Relaxed structures: Pm-3m LuMg(100) on P63/mmc SrIn2P2(10-10)

11 cells of LuMg(100) on 2 of SrIn2P2(10-10), with [021] along [1-210]; the film is strained by +0.9% and −3.8% in the plane and +1.7% along its normal. The learned potential PET-MAD placed the film on the substrate, for up to three pairs of terminations. DFT then relaxed up to 6 Å on each side of the interface, with the rest of the substrate held and the rest of the film rigid, and the same atoms of each slab alone.

The interface (56 In, 44 Lu, 44 Mg, 56 P and 28 Sr atoms), relaxed in r2SCAN+rVV10:
228
Lattice="-8.2152 0 0 -4.1076 -17.8801 0 0 0 53.76" pbc="T T F"
In -8.217 -5.845 7.177
In -4.109 -5.845 7.177
In -8.213 -3.082 7.16
In -4.105 -3.082 7.16
P -6.162 -7.158 7.828
P -2.054 -7.158 7.828
P -6.16 -1.766 7.811
P -2.052 -1.766 7.811
Sr -8.217 -17.667 9.056
Sr -4.109 -17.667 9.056
Sr -8.216 -9.15 9.057
Sr -4.108 -9.15 9.057
P -10.271 -15.939 10.193
P -6.163 -15.939 10.193
P -10.269 -10.879 10.189
P -6.161 -10.879 10.189
In -6.164 -5.865 10.249
In -2.057 -5.865 10.249
In -6.161 -3.057 10.241
In -2.054 -3.057 10.241
In -8.218 -14.789 11.309
In -4.11 -14.789 11.309
In -8.215 -12.021 11.306
In -4.108 -12.021 11.306
P -8.218 -6.998 11.378
P -4.11 -6.998 11.378
P -8.215 -1.933 11.377
P -4.108 -1.933 11.377
Sr -10.27 -17.808 12.574
Sr -6.163 -17.808 12.574
Sr -10.271 -9.015 12.571
Sr -6.164 -9.015 12.571
P -8.215 -15.934 13.764
P -4.108 -15.934 13.764
P -8.215 -10.886 13.764
P -4.108 -10.886 13.764
In -8.215 -5.859 13.764
In -4.108 -5.859 13.764
In -8.215 -3.081 13.764
In -4.108 -3.081 13.764
In -10.269 -14.8 14.949
In -6.161 -14.8 14.949
In -10.269 -12.021 14.949
In -6.161 -12.021 14.949
P -6.161 -6.994 14.949
P -2.054 -6.994 14.949
P -6.161 -1.946 14.949
P -2.054 -1.946 14.949
Sr -8.215 -8.94 16.135
Sr -4.108 -8.94 16.135
Sr -4.108 0 16.135
Sr 0 0 16.135
P -10.269 -15.934 17.321
P -6.161 -15.934 17.321
P -10.269 -10.886 17.321
P -6.161 -10.886 17.321
In -6.161 -5.859 17.321
In -2.054 -5.859 17.321
In -6.161 -3.081 17.321
In -2.054 -3.081 17.321
In -8.215 -14.8 18.507
In -4.108 -14.8 18.507
In -8.215 -12.021 18.507
In -4.108 -12.021 18.507
P -8.215 -6.994 18.507
P -4.108 -6.994 18.507
P -8.215 -1.946 18.507
P -4.108 -1.946 18.507
Sr -6.161 -8.94 19.692
Sr -2.054 -8.94 19.692
Sr -6.161 0 19.692
Sr -2.054 0 19.692
P -8.215 -15.934 20.878
P -4.108 -15.934 20.878
P -8.215 -10.886 20.878
P -4.108 -10.886 20.878
In -8.215 -5.859 20.878
In -4.108 -5.859 20.878
In -8.215 -3.081 20.878
In -4.108 -3.081 20.878
In -10.269 -14.8 22.064
In -6.161 -14.8 22.064
In -10.269 -12.021 22.064
In -6.161 -12.021 22.064
P -6.161 -6.994 22.064
P -2.054 -6.994 22.064
P -6.161 -1.946 22.064
P -2.054 -1.946 22.064
Sr -8.215 -8.94 23.25
Sr -4.108 -8.94 23.25
Sr -4.108 0 23.25
Sr 0 0 23.25
P -10.269 -15.934 24.435
P -6.161 -15.934 24.435
P -10.269 -10.886 24.435
P -6.161 -10.886 24.435
In -6.161 -5.859 24.435
In -2.054 -5.859 24.435
In -6.161 -3.081 24.435
In -2.054 -3.081 24.435
In -8.215 -14.8 25.621
In -4.108 -14.8 25.621
In -8.215 -12.021 25.621
In -4.108 -12.021 25.621
P -8.215 -6.994 25.621
P -4.108 -6.994 25.621
P -8.215 -1.946 25.621
P -4.108 -1.946 25.621
Sr -6.14 -8.882 26.765
Sr -2.042 -8.889 26.779
Sr -6.15 -0.064 26.803
Sr -2.101 -0.054 26.792
P -4.117 -16.056 27.841
P -4.151 -10.876 27.946
P -8.249 -10.819 27.941
P -8.231 -15.975 27.975
In -3.935 -5.818 28.023
In -8.095 -5.823 28.058
In -4.157 -3.056 28.052
In -8.263 -3.04 28.074
In -6.218 -12.321 28.625
In -10.286 -12.164 28.915
In -10.362 -14.937 29.115
In -6.086 -15.108 29.343
P -5.932 -6.793 29.376
P -6.2 -2.041 29.412
P -2.175 -2.028 29.395
P -1.89 -6.84 29.454
Sr -3.9 -8.988 30.182
Sr -7.869 -8.824 30.173
Sr -0.159 -0.008 30.166
Sr -8.347 -17.684 30.396
In -6.991 -12.576 31.365
P -10.719 -11.336 31.358
Lu -6.695 -3.087 31.932
In -10.959 -15.581 31.961
P -8.408 -14.856 31.993
Lu -9.492 -5.747 32.007
Lu -5.321 -6.283 32.108
Lu -2.425 -2.534 32.13
In -4.178 -12.885 32.532
Lu -5.827 -15.303 32.556
In -8.683 -10.539 32.563
P -5.574 -8.865 32.736
P -6.199 -17.867 32.772
Lu -9.57 -13.138 33.59
Lu -3.177 -9.869 33.56
Lu -7.715 -0.261 33.585
Lu -8.564 -16.818 33.839
Lu -7.958 -8.024 33.81
Lu -6.275 -11.221 33.934
Mg -3.626 -4.436 34.68
Mg -5.21 -1.841 34.67
Mg -8.616 -2.945 34.871
Mg -6.851 -5.449 34.978
Mg -11.132 -15.453 35.218
Mg -2.434 -7.243 35.157
Mg -5.891 -17.074 35.388
Mg -7.192 -14.019 35.404
Mg -5.404 -8.631 35.389
Mg -3.95 -12.416 35.487
Mg -8.933 -10.65 35.508
Lu -2.795 -1.803 37.075
Lu -7.488 -0.228 37.062
Lu -8.466 -16.422 37.196
Lu -3.141 -9.772 37.218
Lu -7.96 -8.134 37.225
Lu -1.241 -4.997 37.197
Lu -9.751 -13.175 37.255
Lu -6.453 -11.407 37.297
Lu -4.614 -6.474 37.34
Lu -6.12 -3.368 37.288
Lu -4.991 -14.766 37.398
Mg -5.919 -17.165 39.127
Mg -10.773 -15.54 39.127
Mg -7.412 -13.914 39.127
Mg -4.052 -12.289 39.127
Mg -8.906 -10.663 39.127
Mg -5.545 -9.038 39.127
Mg -2.185 -7.412 39.127
Mg -7.039 -5.787 39.127
Mg -3.678 -4.161 39.127
Mg -8.533 -2.536 39.127
Mg -5.172 -0.91 39.127
Lu -8.346 -16.352 41.014
Lu -4.985 -14.727 41.014
Lu -9.84 -13.101 41.014
Lu -6.479 -11.476 41.014
Lu -3.118 -9.851 41.014
Lu -7.973 -8.225 41.014
Lu -4.612 -6.6 41.014
Lu -1.251 -4.974 41.014
Lu -6.105 -3.349 41.014
Lu -2.745 -1.723 41.014
Lu -7.599 -0.098 41.014
Mg -5.915 -17.165 42.855
Mg -10.77 -15.54 42.855
Mg -7.409 -13.914 42.855
Mg -4.048 -12.289 42.855
Mg -8.903 -10.663 42.855
Mg -5.542 -9.038 42.855
Mg -2.181 -7.412 42.855
Mg -7.036 -5.787 42.855
Mg -3.675 -4.162 42.855
Mg -8.529 -2.536 42.855
Mg -5.169 -0.911 42.855
Lu -8.343 -16.352 44.735
Lu -4.982 -14.726 44.735
Lu -9.837 -13.101 44.735
Lu -6.476 -11.475 44.735
Lu -3.115 -9.85 44.735
Lu -7.97 -8.224 44.735
Lu -4.609 -6.599 44.735
Lu -1.248 -4.973 44.735
Lu -6.102 -3.348 44.735
Lu -2.742 -1.722 44.735
Lu -7.596 -0.097 44.735
Mg -5.916 -17.166 46.673
Mg -10.77 -15.54 46.673
Mg -7.409 -13.915 46.673
Mg -4.049 -12.289 46.673
Mg -8.903 -10.664 46.673
Mg -5.542 -9.038 46.673
Mg -2.182 -7.413 46.673
Mg -7.036 -5.787 46.673
Mg -3.675 -4.162 46.673
Mg -8.53 -2.536 46.673
Mg -5.169 -0.911 46.673

The strained slab of Pm-3m LuMg(100) alone (44 Lu and 44 Mg atoms), relaxed in r2SCAN+rVV10:
88
Lattice="-8.2152 0 0 -4.1076 -17.8801 0 0 0 26.88" pbc="T T F"
Lu -8.343 -16.363 6.924
Lu -4.983 -14.738 6.924
Lu -9.837 -13.113 6.924
Lu -6.476 -11.487 6.924
Lu -3.116 -9.862 6.924
Lu -7.97 -8.236 6.924
Lu -4.609 -6.611 6.924
Lu -1.248 -4.985 6.924
Lu -6.103 -3.36 6.924
Lu -2.742 -1.734 6.924
Lu -7.597 -0.109 6.924
Mg -5.917 -17.177 8.721
Mg -10.771 -15.551 8.721
Mg -7.41 -13.926 8.721
Mg -4.05 -12.3 8.721
Mg -8.904 -10.675 8.721
Mg -5.543 -9.05 8.721
Mg -2.182 -7.424 8.721
Mg -7.037 -5.798 8.721
Mg -3.676 -4.173 8.721
Mg -8.531 -2.548 8.721
Mg -5.17 -0.922 8.721
Lu -8.344 -16.364 10.569
Lu -4.983 -14.739 10.569
Lu -9.838 -13.114 10.569
Lu -6.477 -11.488 10.569
Lu -3.116 -9.863 10.569
Lu -7.971 -8.237 10.569
Lu -4.61 -6.612 10.569
Lu -1.249 -4.986 10.569
Lu -6.104 -3.361 10.569
Lu -2.743 -1.735 10.569
Lu -7.597 -0.11 10.569
Mg -5.918 -17.178 12.45
Mg -10.772 -15.552 12.45
Mg -7.411 -13.927 12.45
Mg -4.051 -12.301 12.45
Mg -8.905 -10.676 12.45
Mg -5.544 -9.05 12.45
Mg -2.184 -7.425 12.45
Mg -7.038 -5.8 12.45
Mg -3.677 -4.174 12.45
Mg -8.532 -2.549 12.45
Mg -5.171 -0.923 12.45
Lu -8.345 -16.365 14.337
Lu -4.984 -14.74 14.337
Lu -9.839 -13.114 14.337
Lu -6.478 -11.489 14.337
Lu -3.117 -9.863 14.337
Lu -7.971 -8.238 14.337
Lu -4.611 -6.612 14.337
Lu -1.25 -4.987 14.337
Lu -6.104 -3.361 14.337
Lu -2.744 -1.736 14.337
Lu -7.598 -0.11 14.337
Mg -5.915 -17.178 16.179
Mg -10.769 -15.553 16.179
Mg -7.408 -13.927 16.179
Mg -4.047 -12.302 16.179
Mg -8.902 -10.676 16.179
Mg -5.541 -9.051 16.179
Mg -2.18 -7.425 16.179
Mg -7.035 -5.8 16.179
Mg -3.674 -4.174 16.179
Mg -8.528 -2.549 16.179
Mg -5.168 -0.923 16.179
Lu -8.342 -16.364 18.058
Lu -4.981 -14.739 18.058
Lu -9.836 -13.113 18.058
Lu -6.475 -11.488 18.058
Lu -3.114 -9.862 18.058
Lu -7.969 -8.237 18.058
Lu -4.608 -6.611 18.058
Lu -1.247 -4.986 18.058
Lu -6.101 -3.361 18.058
Lu -2.741 -1.735 18.058
Lu -7.595 -0.11 18.058
Mg -5.915 -17.178 19.996
Mg -10.769 -15.553 19.996
Mg -7.408 -13.927 19.996
Mg -4.048 -12.302 19.996
Mg -8.902 -10.676 19.996
Mg -5.541 -9.051 19.996
Mg -2.181 -7.425 19.996
Mg -7.035 -5.8 19.996
Mg -3.674 -4.175 19.996
Mg -8.529 -2.549 19.996
Mg -5.168 -0.923 19.996

The interface (56 In, 44 Lu, 44 Mg, 56 P and 28 Sr atoms), relaxed in r2SCAN+rVV10:
228
Lattice="-8.2152 0 0 -4.1076 -17.8801 0 0 0 53.76" pbc="T T F"
In -8.217 -5.845 6.969
In -4.109 -5.845 6.969
In -8.213 -3.082 6.952
In -4.105 -3.082 6.952
P -6.162 -7.158 7.62
P -2.054 -7.158 7.62
P -6.16 -1.766 7.603
P -2.052 -1.766 7.603
Sr -8.217 -17.667 8.848
Sr -4.109 -17.667 8.848
Sr -8.216 -9.15 8.849
Sr -4.108 -9.15 8.849
P -10.271 -15.939 9.985
P -6.163 -15.939 9.985
P -10.269 -10.879 9.981
P -6.161 -10.879 9.981
In -6.164 -5.865 10.041
In -2.057 -5.865 10.041
In -6.161 -3.057 10.033
In -2.054 -3.057 10.033
In -8.218 -14.789 11.101
In -4.11 -14.789 11.101
In -8.215 -12.021 11.098
In -4.108 -12.021 11.098
P -8.218 -6.998 11.17
P -4.11 -6.998 11.17
P -8.215 -1.933 11.169
P -4.108 -1.933 11.169
Sr -10.27 -17.808 12.366
Sr -6.163 -17.808 12.366
Sr -10.271 -9.015 12.363
Sr -6.164 -9.015 12.363
P -8.215 -15.934 13.556
P -4.108 -15.934 13.556
P -8.215 -10.886 13.556
P -4.108 -10.886 13.556
In -8.215 -5.859 13.556
In -4.108 -5.859 13.556
In -8.215 -3.081 13.556
In -4.108 -3.081 13.556
In -10.269 -14.8 14.741
In -6.161 -14.8 14.741
In -10.269 -12.021 14.741
In -6.161 -12.021 14.741
P -6.161 -6.994 14.741
P -2.054 -6.994 14.741
P -6.161 -1.946 14.741
P -2.054 -1.946 14.741
Sr -8.215 -8.94 15.927
Sr -4.108 -8.94 15.927
Sr -4.108 0 15.927
Sr 0 0 15.927
P -10.269 -15.934 17.113
P -6.161 -15.934 17.113
P -10.269 -10.886 17.113
P -6.161 -10.886 17.113
In -6.161 -5.859 17.113
In -2.054 -5.859 17.113
In -6.161 -3.081 17.113
In -2.054 -3.081 17.113
In -8.215 -14.8 18.299
In -4.108 -14.8 18.299
In -8.215 -12.021 18.299
In -4.108 -12.021 18.299
P -8.215 -6.994 18.299
P -4.108 -6.994 18.299
P -8.215 -1.946 18.299
P -4.108 -1.946 18.299
Sr -6.161 -8.94 19.485
Sr -2.054 -8.94 19.485
Sr -6.161 0 19.485
Sr -2.054 0 19.485
P -8.215 -15.934 20.67
P -4.108 -15.934 20.67
P -8.215 -10.886 20.67
P -4.108 -10.886 20.67
In -8.215 -5.859 20.67
In -4.108 -5.859 20.67
In -8.215 -3.081 20.67
In -4.108 -3.081 20.67
In -10.269 -14.8 21.856
In -6.161 -14.8 21.856
In -10.269 -12.021 21.856
In -6.161 -12.021 21.856
P -6.161 -6.994 21.856
P -2.054 -6.994 21.856
P -6.161 -1.946 21.856
P -2.054 -1.946 21.856
Sr -8.215 -8.94 23.042
Sr -4.108 -8.94 23.042
Sr -4.108 0 23.042
Sr 0 0 23.042
P -10.269 -15.934 24.227
P -6.161 -15.934 24.227
P -10.269 -10.886 24.227
P -6.161 -10.886 24.227
In -6.161 -5.859 24.227
In -2.054 -5.859 24.227
In -6.161 -3.081 24.227
In -2.054 -3.081 24.227
In -8.215 -14.8 25.413
In -4.108 -14.8 25.413
In -8.215 -12.021 25.413
In -4.108 -12.021 25.413
P -8.215 -6.994 25.413
P -4.108 -6.994 25.413
P -8.215 -1.946 25.413
P -4.108 -1.946 25.413
Sr -6.171 -8.85 26.628
Sr -2.067 -8.837 26.619
Sr -6.142 -0.085 26.599
Sr -2.052 -0.092 26.595
P -4.117 -15.982 27.745
P -8.195 -15.975 27.762
P -8.272 -10.826 27.781
P -4.11 -10.816 27.781
In -8.221 -5.897 27.923
In -4.118 -5.903 27.923
In -8.161 -3.079 27.886
In -4.064 -3.083 27.881
In -6.147 -14.707 28.731
In -10.274 -14.793 28.774
In -6.194 -11.938 28.838
In -10.311 -12.007 28.893
P -6.087 -1.943 29.021
P -2.008 -1.947 29.021
P -6.18 -7.039 29.093
P -2.062 -7.018 29.07
Sr -8.129 -0.174 30.034
Sr -8.26 -8.863 30.181
Sr -4.114 -8.822 30.228
Sr -3.995 -0.105 30.161
P -10.16 -15.988 31.147
P -6.165 -15.406 31.256
P -6.299 -10.922 31.29
In -10.551 -11.841 31.775
In -5.204 -13.072 32.246
In -8.637 -14.323 32.405
In -3.959 -16.111 32.723
P -2.649 -9.479 32.999
Mg -7.77 -11.577 33.339
Mg -5.039 -10.173 33.427
Mg -6.121 -6.795 33.502
Mg -2.496 -5.195 33.527
Mg -9.483 -17.002 33.599
Mg -7.49 -3.719 33.577
Mg -8.901 -8.17 33.675
Mg -4.058 -2.164 33.674
Mg -0.955 -0.772 33.749
Mg -6.452 -15.434 33.869
Mg -11.262 -13.644 34.018
Lu -10.291 -10.896 35.344
Lu -3.551 -7.84 35.269
Lu -5.029 -4.571 35.632
Lu -8.733 -14.343 35.676
Lu -5.543 -12.677 35.699
Lu -6.552 -1.408 35.705
Lu -3.965 -16.129 35.773
Lu -6.908 -9.332 35.815
Lu -8.32 -6.052 35.762
Lu -1.7 -3.004 35.783
Lu -7.375 -17.73 35.86
Mg -11.212 -13.455 37.422
Mg -7.956 -11.857 37.533
Mg -4.416 -10.228 37.486
Mg -9.44 -8.607 37.464
Mg -2.669 -5.472 37.537
Mg -9.738 -16.774 37.592
Mg -6.369 -15.17 37.551
Mg -5.888 -6.977 37.551
Mg -7.436 -3.737 37.623
Mg -4.16 -2.208 37.614
Mg -0.756 -0.564 37.605
Lu -7.3 -17.582 39.406
Lu -3.939 -15.957 39.406
Lu -8.794 -14.331 39.406
Lu -5.433 -12.706 39.406
Lu -10.287 -11.08 39.406
Lu -6.927 -9.455 39.406
Lu -3.566 -7.829 39.406
Lu -8.42 -6.204 39.406
Lu -5.059 -4.579 39.406
Lu -1.699 -2.953 39.406
Lu -6.553 -1.328 39.406
Mg -9.727 -16.77 41.292
Mg -6.366 -15.144 41.292
Mg -11.221 -13.519 41.292
Mg -7.86 -11.893 41.292
Mg -4.499 -10.268 41.292
Mg -9.354 -8.642 41.292
Mg -5.993 -7.017 41.292
Mg -2.632 -5.391 41.292
Mg -7.487 -3.766 41.292
Mg -4.126 -2.14 41.292
Mg -0.765 -0.515 41.292
Lu -7.302 -17.581 43.146
Lu -3.941 -15.955 43.146
Lu -8.795 -14.329 43.146
Lu -5.435 -12.704 43.146
Lu -10.289 -11.079 43.146
Lu -6.928 -9.453 43.146
Lu -3.567 -7.828 43.146
Lu -8.422 -6.202 43.146
Lu -5.061 -4.577 43.146
Lu -1.7 -2.951 43.146
Lu -6.555 -1.326 43.146
Mg -9.723 -16.764 45
Mg -6.362 -15.139 45
Mg -11.217 -13.513 45
Mg -7.856 -11.888 45
Mg -4.495 -10.262 45
Mg -9.35 -8.637 45
Mg -5.989 -7.011 45
Mg -2.628 -5.386 45
Mg -7.482 -3.76 45
Mg -4.122 -2.135 45
Mg -0.761 -0.509 45
Lu -7.295 -17.579 46.859
Lu -3.934 -15.953 46.859
Lu -8.788 -14.328 46.859
Lu -5.428 -12.702 46.859
Lu -10.282 -11.077 46.859
Lu -6.921 -9.451 46.859
Lu -3.561 -7.826 46.859
Lu -8.415 -6.2 46.859
Lu -5.054 -4.575 46.859
Lu -1.693 -2.949 46.859
Lu -6.548 -1.324 46.859

The strained slab of Pm-3m LuMg(100) alone (44 Lu and 44 Mg atoms), relaxed in r2SCAN+rVV10:
88
Lattice="-8.2152 0 0 -4.1076 -17.8801 0 0 0 26.88" pbc="T T F"
Mg -9.716 -16.759 6.787
Mg -6.359 -15.136 6.786
Mg -11.21 -13.509 6.786
Mg -7.852 -11.884 6.787
Mg -4.489 -10.258 6.786
Mg -9.345 -8.633 6.787
Mg -5.984 -7.008 6.787
Mg -2.622 -5.383 6.787
Mg -7.478 -3.758 6.786
Mg -4.116 -2.131 6.787
Mg -0.757 -0.506 6.786
Lu -7.29 -17.573 8.81
Lu -3.93 -15.948 8.809
Lu -8.785 -14.323 8.81
Lu -5.424 -12.697 8.809
Lu -10.279 -11.071 8.81
Lu -6.917 -9.446 8.81
Lu -3.557 -7.82 8.81
Lu -8.411 -6.195 8.81
Lu -5.051 -4.569 8.81
Lu -1.689 -2.944 8.81
Lu -6.545 -1.319 8.809
Mg -9.719 -16.761 10.687
Mg -6.357 -15.135 10.687
Mg -11.212 -13.51 10.687
Mg -7.851 -11.884 10.687
Mg -4.491 -10.259 10.687
Mg -9.345 -8.633 10.687
Mg -5.984 -7.008 10.687
Mg -2.623 -5.382 10.687
Mg -7.478 -3.756 10.687
Mg -4.117 -2.131 10.687
Mg -0.756 -0.506 10.687
Lu -7.291 -17.573 12.539
Lu -3.931 -15.948 12.539
Lu -8.785 -14.322 12.539
Lu -5.424 -12.697 12.539
Lu -10.279 -11.071 12.539
Lu -6.918 -9.446 12.539
Lu -3.557 -7.82 12.539
Lu -8.412 -6.195 12.539
Lu -5.051 -4.569 12.539
Lu -1.69 -2.944 12.539
Lu -6.545 -1.319 12.539
Mg -9.719 -16.76 14.425
Mg -6.358 -15.135 14.425
Mg -11.212 -13.509 14.425
Mg -7.851 -11.884 14.425
Mg -4.491 -10.258 14.425
Mg -9.345 -8.633 14.425
Mg -5.984 -7.008 14.425
Mg -2.624 -5.382 14.425
Mg -7.478 -3.757 14.425
Mg -4.117 -2.131 14.425
Mg -0.757 -0.506 14.425
Lu -7.293 -17.571 16.279
Lu -3.932 -15.946 16.279
Lu -8.787 -14.32 16.279
Lu -5.426 -12.695 16.279
Lu -10.28 -11.07 16.279
Lu -6.92 -9.444 16.279
Lu -3.559 -7.819 16.279
Lu -8.413 -6.193 16.279
Lu -5.053 -4.568 16.279
Lu -1.692 -2.942 16.279
Lu -6.546 -1.317 16.279
Mg -9.714 -16.755 18.133
Mg -6.354 -15.13 18.133
Mg -11.208 -13.504 18.133
Mg -7.847 -11.879 18.133
Mg -4.487 -10.253 18.133
Mg -9.341 -8.628 18.133
Mg -5.98 -7.002 18.133
Mg -2.619 -5.377 18.133
Mg -7.474 -3.751 18.133
Mg -4.113 -2.126 18.133
Mg -0.752 -0.5 18.133
Lu -7.286 -17.57 19.992
Lu -3.925 -15.944 19.992
Lu -8.78 -14.319 19.992
Lu -5.419 -12.693 19.992
Lu -10.273 -11.068 19.992
Lu -6.913 -9.442 19.992
Lu -3.552 -7.817 19.992
Lu -8.406 -6.191 19.992
Lu -5.046 -4.566 19.992
Lu -1.685 -2.94 19.992
Lu -6.539 -1.315 19.992
